Relaxed surfaces of NbRh4Be3 (P4/mmm)

Miller indices refer to the conventional cell with roughly a = 4.1 Å, c = 5.9 Å. A slab's termination, or an adsorbate's site, needn't be the most stable one. Unless it was free, the lattice is the bulk crystal's, which may come from another functional.

A (100) slab with S added as an adsorbate (18 Be, 6 Nb, 24 Rh and 1 S atoms), relaxed in r2SCAN with the first 24 atoms held:
49
Lattice="4.0522 5.8861 0 -4.0522 5.8861 0 0 0 24.9104" pbc="T T F"
Nb 0 0 6.036
Nb 0 5.886 6.036
Be 0 2.943 6.078
Be 0 8.829 6.078
Rh -2.026 4.291 6.261
Rh 2.026 4.291 6.261
Rh -2.026 7.481 6.261
Rh 2.026 7.481 6.261
Rh 0 1.546 8.147
Rh 0 4.34 8.147
Be -2.026 5.886 8.139
Be 2.026 5.886 8.139
Rh 0 7.432 8.147
Rh 0 10.226 8.147
Be -2.026 2.943 8.237
Be 2.026 2.943 8.237
Nb 0 0 10.192
Be 0 2.943 10.192
Rh -2.026 4.309 10.192
Rh 2.026 4.309 10.192
Nb 0 5.886 10.192
Rh -2.026 7.463 10.192
Rh 2.026 7.463 10.192
Be 0 8.829 10.192
Rh 0.006 1.574 12.215
Be 2.026 2.958 12.204
Rh 0.001 4.304 12.217
Be -2.026 5.872 12.201
Be 2.026 5.875 12.203
Rh -0.006 7.46 12.215
Be 2.026 8.823 12.194
Rh -0.001 10.19 12.217
Rh -2.026 4.289 14.183
Rh 2.026 4.314 14.234
Rh -2.026 7.447 14.209
Rh 2.026 7.451 14.203
Nb -4.046 5.888 14.273
Nb -0.007 5.888 14.273
Be 0.014 2.944 14.361
Be -0.014 8.83 14.361
Be 2.026 2.953 16.085
Be 2.026 5.884 16.11
Rh 0.003 1.539 16.225
Rh -0.024 4.361 16.247
Be -2.026 6.03 16.225
Rh -0.003 7.425 16.225
Be 2.026 8.7 16.188
Rh 0.024 10.248 16.247
S -2.026 4.367 17.583

A (112) slab (15 Be, 5 Nb and 20 Rh atoms), relaxed in r2SCAN:
40
Lattice="5.7306 0 0 0 8.215 0 0 0 23.1394" pbc="T T F"
Nb 0 4.322 7.375
Be 2.865 0.208 7.523
Rh 1.407 2.121 7.465
Rh 4.324 2.121 7.465
Be 2.865 4.229 7.522
Be 0 0.079 7.643
Rh 1.497 6.338 7.606
Rh 4.234 6.338 7.606
Be 0 6.36 9.441
Rh 1.448 0.097 9.489
Rh 4.283 0.097 9.489
Be 0 2.24 9.469
Nb 2.865 2.254 9.476
Rh 1.414 4.362 9.556
Rh 4.317 4.362 9.556
Be 2.865 6.328 9.556
Rh 1.425 6.291 11.51
Rh 4.306 6.291 11.51
Nb 0 0.22 11.57
Be 2.865 0.22 11.57
Rh 1.425 2.364 11.629
Rh 4.306 2.364 11.629
Be 0 4.327 11.57
Be 2.865 4.327 11.57
Be 2.865 2.327 13.583
Rh 1.414 4.293 13.583
Rh 4.317 4.293 13.583
Rh 1.448 0.343 13.651
Rh 4.283 0.343 13.651
Be 0 2.295 13.698
Be 0 6.415 13.67
Nb 2.865 6.401 13.663
Be 0 0.361 15.497
Rh 1.497 2.316 15.533
Rh 4.234 2.316 15.533
Be 2.865 0.232 15.617
Be 2.865 4.426 15.618
Rh 1.407 6.534 15.674
Rh 4.324 6.534 15.674
Nb 0 4.333 15.765

A (112) slab with H added as an adsorbate (30 Be, 1 H, 10 Nb and 40 Rh atoms), relaxed in r2SCAN with the first 48 atoms held:
81
Lattice="5.7306 8.215 0 -5.7306 8.215 0 0 0 23.1394" pbc="T T F"
Nb 0 4.322 6.125
Nb 0 12.537 6.125
Rh -1.407 2.121 6.215
Rh 1.407 2.121 6.215
Rh -1.407 10.336 6.215
Rh 1.407 10.336 6.215
Be -2.865 4.229 6.272
Be 2.865 4.229 6.272
Be -2.865 8.423 6.273
Be 2.865 8.423 6.273
Be 0 0.079 6.393
Rh -4.234 6.338 6.356
Rh -1.497 6.338 6.356
Rh 1.497 6.338 6.356
Rh 4.234 6.338 6.356
Be 0 8.294 6.393
Be 0 2.24 8.219
Be 0 6.36 8.191
Rh -4.283 8.312 8.239
Rh -1.448 8.312 8.239
Rh 1.448 8.312 8.239
Rh 4.283 8.312 8.239
Nb -2.865 10.469 8.226
Be 0 10.455 8.219
Nb 2.865 10.469 8.226
Be 0 14.575 8.191
Rh -1.414 4.362 8.306
Rh 1.414 4.362 8.306
Be -2.865 6.328 8.306
Be 2.865 6.328 8.306
Rh -1.414 12.577 8.306
Rh 1.414 12.577 8.306
Nb 0 0.22 10.32
Be -2.865 4.327 10.32
Be 0 4.327 10.32
Be 2.865 4.327 10.32
Rh -4.306 6.291 10.26
Rh -1.425 6.291 10.26
Rh 1.425 6.291 10.26
Rh 4.306 6.291 10.26
Be -2.865 8.435 10.32
Nb 0 8.435 10.32
Be 2.865 8.435 10.32
Be 0 12.542 10.32
Rh -1.425 2.364 10.379
Rh 1.425 2.364 10.379
Rh -1.425 10.579 10.379
Rh 1.425 10.579 10.379
Rh -1.411 4.296 12.334
Rh 1.413 4.295 12.334
Be -2.866 10.542 12.326
Be 2.866 10.543 12.327
Rh -1.413 12.509 12.334
Rh 1.411 12.511 12.334
Be 0.001 2.292 12.44
Nb -2.865 6.398 12.415
Be 0.002 6.408 12.404
Nb 2.865 6.403 12.408
Rh -4.281 8.548 12.411
Rh -1.45 8.549 12.412
Rh 1.449 8.556 12.4
Rh 4.281 8.555 12.399
Be -0.001 10.507 12.441
Be -0.002 14.623 12.404
Be -0.009 0.359 14.246
Be 0.009 8.574 14.246
Rh -1.493 2.312 14.281
Rh 1.496 2.318 14.275
Be -2.865 4.385 14.336
Rh -1.497 10.533 14.275
Rh 1.494 10.527 14.281
Be 2.865 4.413 14.351
Rh 1.392 6.525 14.416
Rh 4.338 6.525 14.416
Be 2.866 8.438 14.369
Be -2.866 8.459 14.412
Nb -0.008 4.326 14.516
Rh -4.289 6.54 14.486
Rh -1.441 6.541 14.486
Nb 0.008 12.54 14.516
H -2.866 7.005 15.475

A (112) slab with H added as an adsorbate (30 Be, 1 H, 10 Nb and 40 Rh atoms), relaxed in r2SCAN with the first 48 atoms held:
81
Lattice="5.7306 8.215 0 -5.7306 8.215 0 0 0 23.1394" pbc="T T F"
Nb 0 4.322 6.125
Nb 0 12.537 6.125
Rh -1.407 2.121 6.215
Rh 1.407 2.121 6.215
Rh -1.407 10.336 6.215
Rh 1.407 10.336 6.215
Be -2.865 4.229 6.272
Be 2.865 4.229 6.272
Be -2.865 8.423 6.273
Be 2.865 8.423 6.273
Be 0 0.079 6.393
Rh -4.234 6.338 6.356
Rh -1.497 6.338 6.356
Rh 1.497 6.338 6.356
Rh 4.234 6.338 6.356
Be 0 8.294 6.393
Be 0 2.24 8.219
Be 0 6.36 8.191
Rh -4.283 8.312 8.239
Rh -1.448 8.312 8.239
Rh 1.448 8.312 8.239
Rh 4.283 8.312 8.239
Nb -2.865 10.469 8.226
Be 0 10.455 8.219
Nb 2.865 10.469 8.226
Be 0 14.575 8.191
Rh -1.414 4.362 8.306
Rh 1.414 4.362 8.306
Be -2.865 6.328 8.306
Be 2.865 6.328 8.306
Rh -1.414 12.577 8.306
Rh 1.414 12.577 8.306
Nb 0 0.22 10.32
Be -2.865 4.327 10.32
Be 0 4.327 10.32
Be 2.865 4.327 10.32
Rh -4.306 6.291 10.26
Rh -1.425 6.291 10.26
Rh 1.425 6.291 10.26
Rh 4.306 6.291 10.26
Be -2.865 8.435 10.32
Nb 0 8.435 10.32
Be 2.865 8.435 10.32
Be 0 12.542 10.32
Rh -1.425 2.364 10.379
Rh 1.425 2.364 10.379
Rh -1.425 10.579 10.379
Rh 1.425 10.579 10.379
Rh -1.417 4.294 12.335
Rh 1.412 4.287 12.33
Be -2.865 10.545 12.339
Be 2.865 10.543 12.332
Rh -1.412 12.502 12.33
Rh 1.417 12.509 12.335
Be -0.005 2.298 12.446
Nb -2.865 6.409 12.411
Be 0 6.411 12.419
Nb 2.865 6.397 12.411
Rh -4.284 8.563 12.412
Rh -1.446 8.563 12.412
Rh 1.451 8.554 12.397
Rh 4.28 8.554 12.397
Be 0.005 10.513 12.446
Be 0 14.626 12.419
Be -0.009 0.339 14.244
Be 0.009 8.554 14.244
Rh -1.5 2.303 14.283
Rh 1.499 2.318 14.322
Be -2.865 4.413 14.348
Be 2.865 4.409 14.347
Rh -1.499 10.533 14.322
Rh 1.5 10.518 14.283
Rh -4.33 6.511 14.413
Rh -1.401 6.511 14.413
Rh 1.402 6.518 14.419
Rh 4.328 6.518 14.419
Be 2.865 8.435 14.375
Be -2.865 8.48 14.431
Nb 0.018 4.317 14.522
Nb -0.018 12.532 14.522
H -2.865 9.904 15.363

A (112) slab with H added as an adsorbate (30 Be, 1 H, 10 Nb and 40 Rh atoms), relaxed in r2SCAN with the first 48 atoms held:
81
Lattice="5.7306 8.215 0 -5.7306 8.215 0 0 0 23.1394" pbc="T T F"
Nb 0 4.322 6.125
Nb 0 12.537 6.125
Rh -1.407 2.121 6.215
Rh 1.407 2.121 6.215
Rh -1.407 10.336 6.215
Rh 1.407 10.336 6.215
Be -2.865 4.229 6.272
Be 2.865 4.229 6.272
Be -2.865 8.423 6.273
Be 2.865 8.423 6.273
Be 0 0.079 6.393
Rh -4.234 6.338 6.356
Rh -1.497 6.338 6.356
Rh 1.497 6.338 6.356
Rh 4.234 6.338 6.356
Be 0 8.294 6.393
Be 0 2.24 8.219
Be 0 6.36 8.191
Rh -4.283 8.312 8.239
Rh -1.448 8.312 8.239
Rh 1.448 8.312 8.239
Rh 4.283 8.312 8.239
Nb -2.865 10.469 8.226
Be 0 10.455 8.219
Nb 2.865 10.469 8.226
Be 0 14.575 8.191
Rh -1.414 4.362 8.306
Rh 1.414 4.362 8.306
Be -2.865 6.328 8.306
Be 2.865 6.328 8.306
Rh -1.414 12.577 8.306
Rh 1.414 12.577 8.306
Nb 0 0.22 10.32
Be -2.865 4.327 10.32
Be 0 4.327 10.32
Be 2.865 4.327 10.32
Rh -4.306 6.291 10.26
Rh -1.425 6.291 10.26
Rh 1.425 6.291 10.26
Rh 4.306 6.291 10.26
Be -2.865 8.435 10.32
Nb 0 8.435 10.32
Be 2.865 8.435 10.32
Be 0 12.542 10.32
Rh -1.425 2.364 10.379
Rh 1.425 2.364 10.379
Rh -1.425 10.579 10.379
Rh 1.425 10.579 10.379
Rh -1.413 4.295 12.335
Rh 1.427 4.298 12.347
Be -2.865 10.543 12.332
Be 2.865 10.545 12.332
Rh -1.406 12.514 12.333
Rh 1.41 12.509 12.335
Be 0 2.297 12.444
Nb -2.871 6.403 12.415
Be -0.003 6.414 12.422
Nb 2.866 6.405 12.406
Rh -4.282 8.563 12.4
Rh -1.452 8.553 12.4
Rh 1.447 8.555 12.396
Rh 4.281 8.556 12.412
Be 0.002 10.509 12.44
Be 0.001 14.643 12.425
Be 0.016 0.361 14.242
Be -0.006 8.566 14.243
Rh -1.497 2.325 14.286
Rh 1.499 2.325 14.292
Rh -1.488 10.526 14.277
Rh 1.491 10.518 14.284
Be -2.878 4.414 14.364
Be 2.881 4.437 14.38
Rh -4.328 6.543 14.427
Rh -1.415 6.525 14.427
Rh 1.398 6.544 14.423
Be -2.872 8.449 14.369
Be 2.857 8.461 14.358
Nb -0.007 4.331 14.518
Rh 4.296 6.6 14.453
Nb -0.002 12.539 14.515
H -1.752 13.461 15.479

A (112) slab with S added as an adsorbate (30 Be, 10 Nb, 40 Rh and 1 S atoms), relaxed in r2SCAN with the first 48 atoms held:
81
Lattice="5.7306 8.215 0 -5.7306 8.215 0 0 0 23.1394" pbc="T T F"
Nb 0 4.322 6.125
Nb 0 12.537 6.125
Rh -1.407 2.121 6.215
Rh 1.407 2.121 6.215
Rh -1.407 10.336 6.215
Rh 1.407 10.336 6.215
Be -2.865 4.229 6.272
Be 2.865 4.229 6.272
Be -2.865 8.423 6.273
Be 2.865 8.423 6.273
Be 0 0.079 6.393
Rh -4.234 6.338 6.356
Rh -1.497 6.338 6.356
Rh 1.497 6.338 6.356
Rh 4.234 6.338 6.356
Be 0 8.294 6.393
Be 0 2.24 8.219
Be 0 6.36 8.191
Rh -4.283 8.312 8.239
Rh -1.448 8.312 8.239
Rh 1.448 8.312 8.239
Rh 4.283 8.312 8.239
Nb -2.865 10.469 8.226
Be 0 10.455 8.219
Nb 2.865 10.469 8.226
Be 0 14.575 8.191
Rh -1.414 4.362 8.306
Rh 1.414 4.362 8.306
Be -2.865 6.328 8.306
Be 2.865 6.328 8.306
Rh -1.414 12.577 8.306
Rh 1.414 12.577 8.306
Nb 0 0.22 10.32
Be -2.865 4.327 10.32
Be 0 4.327 10.32
Be 2.865 4.327 10.32
Rh -4.306 6.291 10.26
Rh -1.425 6.291 10.26
Rh 1.425 6.291 10.26
Rh 4.306 6.291 10.26
Be -2.865 8.435 10.32
Nb 0 8.435 10.32
Be 2.865 8.435 10.32
Be 0 12.542 10.32
Rh -1.425 2.364 10.379
Rh 1.425 2.364 10.379
Rh -1.425 10.579 10.379
Rh 1.425 10.579 10.379
Rh -1.414 4.293 12.33
Rh 1.414 4.293 12.33
Be -2.848 10.552 12.323
Be 2.848 10.552 12.323
Be 0 2.292 12.431
Nb -2.881 6.402 12.423
Be 0 6.398 12.4
Nb 2.881 6.402 12.423
Rh -1.443 8.535 12.394
Rh 1.442 8.535 12.394
Rh -4.267 8.563 12.388
Rh 4.266 8.563 12.388
Be 0 10.511 12.429
Rh -1.401 12.527 12.35
Rh 1.401 12.527 12.35
Be 0 14.679 12.474
Be 0 0.425 14.214
Be 0 8.553 14.243
Rh -1.509 2.318 14.276
Rh 1.509 2.318 14.276
Be -2.846 4.384 14.293
Be 2.846 4.384 14.293
Rh -1.494 10.489 14.276
Rh 1.493 10.489 14.277
Rh -1.403 6.489 14.414
Rh 1.403 6.488 14.414
Be -2.848 8.426 14.353
Be 2.847 8.426 14.353
Nb 0 4.295 14.523
Rh -4.368 6.72 14.49
Rh 4.368 6.72 14.49
Nb 0 12.47 14.572
S 0 14.056 16.27

A (112) slab with S added as an adsorbate (30 Be, 10 Nb, 40 Rh and 1 S atoms), relaxed in r2SCAN with the first 48 atoms held:
81
Lattice="5.7306 8.215 0 -5.7306 8.215 0 0 0 23.1394" pbc="T T F"
Nb 0 4.322 6.125
Nb 0 12.537 6.125
Rh -1.407 2.121 6.215
Rh 1.407 2.121 6.215
Rh -1.407 10.336 6.215
Rh 1.407 10.336 6.215
Be -2.865 4.229 6.272
Be 2.865 4.229 6.272
Be -2.865 8.423 6.273
Be 2.865 8.423 6.273
Be 0 0.079 6.393
Rh -4.234 6.338 6.356
Rh -1.497 6.338 6.356
Rh 1.497 6.338 6.356
Rh 4.234 6.338 6.356
Be 0 8.294 6.393
Be 0 2.24 8.219
Be 0 6.36 8.191
Rh -4.283 8.312 8.239
Rh -1.448 8.312 8.239
Rh 1.448 8.312 8.239
Rh 4.283 8.312 8.239
Nb -2.865 10.469 8.226
Be 0 10.455 8.219
Nb 2.865 10.469 8.226
Be 0 14.575 8.191
Rh -1.414 4.362 8.306
Rh 1.414 4.362 8.306
Be -2.865 6.328 8.306
Be 2.865 6.328 8.306
Rh -1.414 12.577 8.306
Rh 1.414 12.577 8.306
Nb 0 0.22 10.32
Be -2.865 4.327 10.32
Be 0 4.327 10.32
Be 2.865 4.327 10.32
Rh -4.306 6.291 10.26
Rh -1.425 6.291 10.26
Rh 1.425 6.291 10.26
Rh 4.306 6.291 10.26
Be -2.865 8.435 10.32
Nb 0 8.435 10.32
Be 2.865 8.435 10.32
Be 0 12.542 10.32
Rh -1.425 2.364 10.379
Rh 1.425 2.364 10.379
Rh -1.425 10.579 10.379
Rh 1.425 10.579 10.379
Rh 1.406 4.296 12.331
Be -2.851 10.548 12.338
Be 2.87 10.553 12.332
Rh -1.431 12.505 12.297
Rh 1.389 12.507 12.349
Be 0 2.302 12.434
Rh -1.428 4.3 12.357
Nb -2.885 6.405 12.422
Be -0.002 6.414 12.413
Nb 2.88 6.4 12.407
Rh -4.278 8.572 12.406
Rh -1.444 8.55 12.39
Rh 1.458 8.551 12.387
Rh 4.286 8.556 12.397
Be -0.009 10.515 12.446
Be 0.009 14.636 12.442
Be 0.009 0.349 14.245
Rh -1.456 2.302 14.278
Rh 1.509 2.331 14.286
Be 2.898 4.403 14.337
Be -2.831 8.496 14.346
Be 0.014 8.572 14.252
Rh 1.502 10.447 14.267
Rh -1.475 10.52 14.289
Be -2.852 4.386 14.378
Rh 1.43 6.527 14.422
Rh 4.359 6.522 14.411
Rh -1.367 6.564 14.416
Be 2.878 8.449 14.353
Nb 0.038 4.333 14.509
Rh -4.264 6.692 14.481
Nb 0.003 12.55 14.568
S 1.749 13.101 16.098

A (112) slab with S added as an adsorbate (30 Be, 10 Nb, 40 Rh and 1 S atoms), relaxed in r2SCAN with the first 48 atoms held:
81
Lattice="5.7306 8.215 0 -5.7306 8.215 0 0 0 23.1394" pbc="T T F"
Nb 0 4.322 6.125
Nb 0 12.537 6.125
Rh -1.407 2.121 6.215
Rh 1.407 2.121 6.215
Rh -1.407 10.336 6.215
Rh 1.407 10.336 6.215
Be -2.865 4.229 6.272
Be 2.865 4.229 6.272
Be -2.865 8.423 6.273
Be 2.865 8.423 6.273
Be 0 0.079 6.393
Rh -4.234 6.338 6.356
Rh -1.497 6.338 6.356
Rh 1.497 6.338 6.356
Rh 4.234 6.338 6.356
Be 0 8.294 6.393
Be 0 2.24 8.219
Be 0 6.36 8.191
Rh -4.283 8.312 8.239
Rh -1.448 8.312 8.239
Rh 1.448 8.312 8.239
Rh 4.283 8.312 8.239
Nb -2.865 10.469 8.226
Be 0 10.455 8.219
Nb 2.865 10.469 8.226
Be 0 14.575 8.191
Rh -1.414 4.362 8.306
Rh 1.414 4.362 8.306
Be -2.865 6.328 8.306
Be 2.865 6.328 8.306
Rh -1.414 12.577 8.306
Rh 1.414 12.577 8.306
Nb 0 0.22 10.32
Be -2.865 4.327 10.32
Be 0 4.327 10.32
Be 2.865 4.327 10.32
Rh -4.306 6.291 10.26
Rh -1.425 6.291 10.26
Rh 1.425 6.291 10.26
Rh 4.306 6.291 10.26
Be -2.865 8.435 10.32
Nb 0 8.435 10.32
Be 2.865 8.435 10.32
Be 0 12.542 10.32
Rh -1.425 2.364 10.379
Rh 1.425 2.364 10.379
Rh -1.425 10.579 10.379
Rh 1.425 10.579 10.379
Rh -1.407 4.298 12.327
Rh 1.416 4.267 12.343
Be -2.873 10.545 12.335
Be 2.86 10.545 12.327
Rh -1.41 12.509 12.326
Rh 1.411 12.532 12.349
Nb -2.85 6.415 12.384
Be 0.009 6.401 12.414
Nb 2.859 6.398 12.405
Rh -4.304 8.543 12.396
Rh 4.279 8.549 12.413
Rh -1.457 8.564 12.411
Rh 1.438 8.553 12.413
Be 0.01 10.52 12.437
Be -0.014 14.616 12.414
Be -0.013 2.29 12.459
Be -0.143 0.327 14.345
Rh -1.541 2.325 14.28
Rh 1.48 2.266 14.315
Be -2.869 4.407 14.317
Be 2.864 4.374 14.332
Be -0.008 8.547 14.258
Rh -1.473 10.549 14.273
Rh 1.481 10.538 14.285
Rh -4.333 6.507 14.42
Rh -1.382 6.473 14.394
Rh 1.408 6.489 14.424
Rh 4.298 6.491 14.421
Be 2.854 8.434 14.372
Nb 0.013 4.287 14.526
Be -2.693 8.439 14.457
Nb -0.012 12.54 14.545
S -4.313 8.526 15.757

A (001) slab (6 Be, 2 Nb and 8 Rh atoms), relaxed in r2SCAN with the first 8 atoms held:
16
Lattice="4.0522 0 0 0 4.0522 0 0 0 25.1864" pbc="T T F"
Be 0 0 6.314
Be 2.026 2.026 6.391
Rh 2.026 0 7.386
Rh 0 2.026 7.386
Nb 0 0 9.083
Be 2.026 2.026 9.083
Rh 2.026 0 10.66
Rh 0 2.026 10.66
Be 0 0 12.071
Be 2.026 2.026 12.076
Rh 2.026 0 13.394
Rh 0 2.026 13.394
Nb 0 0 15.045
Be 2.026 2.026 15.084
Rh 2.026 0 16.509
Rh 0 2.026 16.509

A (001) slab (6 Be, 2 Nb and 8 Rh atoms), relaxed in r2SCAN with the first 8 atoms held:
16
Lattice="4.0522 0 0 0 4.0522 0 0 0 25.1864" pbc="T T F"
Rh 2.026 0 6.187
Rh 0 2.026 6.187
Be 2.026 2.026 7.612
Nb 0 0 7.653
Rh 2.026 0 9.294
Rh 0 2.026 9.294
Be 0 0 10.66
Be 2.026 2.026 10.66
Rh 2.026 0 12.051
Rh 0 2.026 12.051
Nb 0 0 13.612
Be 2.026 2.026 13.592
Rh 2.026 0 15.309
Rh 0 2.026 15.309
Be 2.026 2.026 16.302
Be 0 0 16.38

A (001) slab with H added as an adsorbate (24 Be, 1 H, 8 Nb and 32 Rh atoms), relaxed in r2SCAN with the first 32 atoms held:
65
Lattice="8.1043 0 0 0 8.1043 0 0 0 25.1864" pbc="T T F"
Be 0 0 6.314
Be 4.052 0 6.314
Be 0 4.052 6.314
Be 4.052 4.052 6.314
Be 2.026 2.026 6.391
Be 6.078 2.026 6.391
Be 2.026 6.078 6.391
Be 6.078 6.078 6.391
Rh 2.026 0 7.386
Rh 6.078 0 7.386
Rh 0 2.026 7.386
Rh 4.052 2.026 7.386
Rh 2.026 4.052 7.386
Rh 6.078 4.052 7.386
Rh 0 6.078 7.386
Rh 4.052 6.078 7.386
Nb 0 0 9.083
Nb 4.052 0 9.083
Be 2.026 2.026 9.083
Be 6.078 2.026 9.083
Nb 0 4.052 9.083
Nb 4.052 4.052 9.083
Be 2.026 6.078 9.083
Be 6.078 6.078 9.083
Rh 2.026 0 10.66
Rh 6.078 0 10.66
Rh 0 2.026 10.66
Rh 4.052 2.026 10.66
Rh 2.026 4.052 10.66
Rh 6.078 4.052 10.66
Rh 0 6.078 10.66
Rh 4.052 6.078 10.66
Be 2.026 2.026 12.075
Be 6.078 2.026 12.074
Be 4.056 4.055 12.076
Be 8.1 4.056 12.076
Be 2.026 6.079 12.074
Be 6.079 6.078 12.082
Be 4.055 8.101 12.076
Be 8.101 8.1 12.076
Rh 6.078 0.001 13.4
Rh 4.053 2.026 13.392
Rh 8.103 2.026 13.392
Rh 2.026 4.054 13.392
Rh 6.078 4.051 13.402
Rh 0.001 6.078 13.402
Rh 4.051 6.078 13.4
Rh 2.026 8.103 13.392
Be 2.025 2.027 14.965
Nb 0.004 0.005 15.051
Nb 4.049 0.003 15.051
Be 6.078 2.026 15.076
Nb 0.006 4.047 15.051
Nb 4.047 4.048 15.051
Be 2.026 6.078 15.076
Be 6.08 6.077 15.096
Rh 2.027 0.039 16.537
Rh 6.079 0.019 16.502
Rh 0.047 2.026 16.543
Rh 4.014 2.026 16.537
Rh 2.026 4.006 16.543
Rh 6.079 4.033 16.502
Rh 0.019 6.077 16.502
Rh 4.033 6.077 16.502
H 2.002 2.05 17.039

A (001) slab with H added as an adsorbate (24 Be, 1 H, 8 Nb and 32 Rh atoms), relaxed in r2SCAN with the first 32 atoms held:
65
Lattice="8.1043 0 0 0 8.1043 0 0 0 25.1864" pbc="T T F"
Be 0 0 6.314
Be 4.052 0 6.314
Be 0 4.052 6.314
Be 4.052 4.052 6.314
Be 2.026 2.026 6.391
Be 6.078 2.026 6.391
Be 2.026 6.078 6.391
Be 6.078 6.078 6.391
Rh 2.026 0 7.386
Rh 6.078 0 7.386
Rh 0 2.026 7.386
Rh 4.052 2.026 7.386
Rh 2.026 4.052 7.386
Rh 6.078 4.052 7.386
Rh 0 6.078 7.386
Rh 4.052 6.078 7.386
Nb 0 0 9.083
Nb 4.052 0 9.083
Be 2.026 2.026 9.083
Be 6.078 2.026 9.083
Nb 0 4.052 9.083
Nb 4.052 4.052 9.083
Be 2.026 6.078 9.083
Be 6.078 6.078 9.083
Rh 2.026 0 10.66
Rh 6.078 0 10.66
Rh 0 2.026 10.66
Rh 4.052 2.026 10.66
Rh 2.026 4.052 10.66
Rh 6.078 4.052 10.66
Rh 0 6.078 10.66
Rh 4.052 6.078 10.66
Be 0 0.037 12.077
Be 4.052 0.028 12.078
Be 2.025 2.026 12.096
Be 6.079 2.026 12.096
Be 0 4.016 12.077
Be 4.052 4.024 12.078
Be 2.033 6.078 12.059
Be 6.071 6.078 12.059
Rh 0 2.026 13.432
Rh 4.052 2.026 13.432
Rh 2.029 4.064 13.396
Rh 6.075 4.064 13.396
Rh 0 6.078 13.356
Rh 4.052 6.078 13.369
Rh 2.029 8.092 13.396
Rh 6.075 8.092 13.396
Be 1.999 2.026 14.999
Be 6.105 2.026 14.999
Nb 0 4.147 15.047
Nb 0 8.01 15.047
Nb 4.052 4.13 15.06
Nb 4.052 8.026 15.06
Be 2.033 6.078 15.163
Be 6.072 6.078 15.163
Rh 0 2.026 16.409
Rh 4.052 2.026 16.402
Rh 2.013 0.009 16.52
Rh 6.091 0.009 16.52
Rh 2.013 4.044 16.52
Rh 6.091 4.044 16.52
Rh 0 6.078 16.629
Rh 4.052 6.078 16.614
H 0 2.026 18.007

A (001) slab with S added as an adsorbate (24 Be, 8 Nb, 32 Rh and 1 S atoms), relaxed in r2SCAN with the first 32 atoms held:
65
Lattice="8.1043 0 0 0 8.1043 0 0 0 25.1864" pbc="T T F"
Be 0 0 6.314
Be 4.052 0 6.314
Be 0 4.052 6.314
Be 4.052 4.052 6.314
Be 2.026 2.026 6.391
Be 6.078 2.026 6.391
Be 2.026 6.078 6.391
Be 6.078 6.078 6.391
Rh 2.026 0 7.386
Rh 6.078 0 7.386
Rh 0 2.026 7.386
Rh 4.052 2.026 7.386
Rh 2.026 4.052 7.386
Rh 6.078 4.052 7.386
Rh 0 6.078 7.386
Rh 4.052 6.078 7.386
Nb 0 0 9.083
Nb 4.052 0 9.083
Be 2.026 2.026 9.083
Be 6.078 2.026 9.083
Nb 0 4.052 9.083
Nb 4.052 4.052 9.083
Be 2.026 6.078 9.083
Be 6.078 6.078 9.083
Rh 2.026 0 10.66
Rh 6.078 0 10.66
Rh 0 2.026 10.66
Rh 4.052 2.026 10.66
Rh 2.026 4.052 10.66
Rh 6.078 4.052 10.66
Rh 0 6.078 10.66
Rh 4.052 6.078 10.66
Be 2.026 2.026 12.069
Be 6.078 2.026 12.067
Be 4.056 4.056 12.077
Be 8.1 4.056 12.077
Be 2.026 6.078 12.067
Be 6.078 6.078 12.084
Be 4.056 8.1 12.077
Be 8.1 8.1 12.077
Rh 6.078 0.002 13.401
Rh 4.058 2.026 13.395
Rh 8.099 2.026 13.395
Rh 6.078 4.05 13.401
Rh 2.026 4.058 13.395
Rh 0.002 6.078 13.401
Rh 4.05 6.078 13.401
Rh 2.026 8.099 13.395
Be 2.026 2.026 14.899
Be 6.078 2.026 15.035
Be 2.026 6.078 15.035
Nb 0.009 0.009 15.051
Nb 4.043 0.009 15.051
Nb 0.009 4.043 15.051
Nb 4.043 4.043 15.051
Be 6.078 6.078 15.09
Rh 6.078 0.027 16.486
Rh 6.078 4.025 16.486
Rh 0.027 6.078 16.486
Rh 4.025 6.078 16.486
Rh 2.026 0.061 16.583
Rh 0.061 2.026 16.583
Rh 3.991 2.026 16.583
Rh 2.026 3.991 16.583
S 2.026 2.026 17.948

A (112) slab with CO added as an adsorbate (12 Be, 1 C, 4 Nb, 1 O and 16 Rh atoms), relaxed in RPBE with the first 16 atoms held:
34
Lattice="5.793 0 0 0 8.3097 0 0 0 21.1591" pbc="T T F"
Rh 1.428 2.068 6.16
Rh 4.365 2.068 6.16
Nb 0 4.306 6.165
Be 2.896 0.134 6.334
Be 2.896 4.281 6.298
Be 0 0.046 6.433
Rh 1.503 6.386 6.353
Rh 4.29 6.386 6.353
Be 0 2.222 8.205
Nb 2.896 2.263 8.186
Be 0 6.433 8.201
Rh 1.458 0.094 8.286
Rh 4.335 0.094 8.286
Rh 1.434 4.411 8.335
Rh 4.359 4.411 8.335
Be 2.896 6.408 8.307
Rh 4.331 6.345 10.324
Rh 1.457 6.38 10.306
Be 2.895 0.295 10.443
Rh 1.436 2.396 10.378
Rh 4.363 2.436 10.384
Be 0.021 4.389 10.388
Nb 5.785 0.221 10.482
Be 2.868 4.361 10.48
Be 2.902 2.479 12.238
Be 5.779 2.408 12.327
Rh 1.414 4.425 12.332
Be 5.79 6.49 12.316
Nb 2.877 6.575 12.442
Rh 1.463 0.46 12.515
Rh 4.324 0.454 12.505
Rh 4.397 4.398 12.504
C 4.466 4.327 14.375
O 4.517 4.285 15.536

A (112) slab with CO added as an adsorbate (12 Be, 1 C, 4 Nb, 1 O and 16 Rh atoms), relaxed in RPBE with the first 16 atoms held:
34
Lattice="5.793 0 0 0 8.3097 0 0 0 21.1591" pbc="T T F"
Rh 1.428 2.068 6.16
Rh 4.365 2.068 6.16
Nb 0 4.306 6.165
Be 2.896 0.134 6.334
Be 2.896 4.281 6.298
Be 0 0.046 6.433
Rh 1.503 6.386 6.353
Rh 4.29 6.386 6.353
Be 0 2.222 8.205
Nb 2.896 2.263 8.186
Be 0 6.433 8.201
Rh 1.458 0.094 8.286
Rh 4.335 0.094 8.286
Rh 1.434 4.411 8.335
Rh 4.359 4.411 8.335
Be 2.896 6.408 8.307
Rh 1.47 6.404 10.324
Rh 4.323 6.404 10.324
Be 2.897 0.248 10.351
Rh 1.438 2.356 10.385
Rh 4.354 2.356 10.385
Be 2.897 4.343 10.442
Be 0 4.376 10.364
Nb 0 0.211 10.499
Be 2.897 2.439 12.229
Be 0 2.46 12.272
Rh 1.419 4.425 12.295
Rh 4.375 4.425 12.295
Be 0 6.381 12.285
Nb 2.896 6.534 12.486
Rh 1.405 0.467 12.663
Rh 4.39 0.466 12.664
C 0.002 0.245 14.131
O 0.001 0.16 15.308
